Relaxed crystal structures

Sr2CuN2 (I4/mmm), relaxed in r2SCAN:
{"group": "I4/mmm", "cell": {"a": 3.804, "c": 12.627}, "sites": [["Sr", "4e", 0, 0, 0.3478], ["Cu", "2a", 0, 0, 0], ["N", "4e", 0, 0, 0.1418]]}

ScZr3N4 (Cmmm), relaxed in r2SCAN:
{"group": "Cmmm", "cell": {"a": 6.454, "b": 9.123, "c": 3.227}, "sites": [["Zr", "2a", 0, 0, 0], ["Zr", "4f", 0.25, 0.25, 0.5], ["Sc", "2b", 0.5, 0, 0], ["N", "4h", 0.2519, 0, 0.5], ["N", "4i", 0, 0.2518, 0]]}
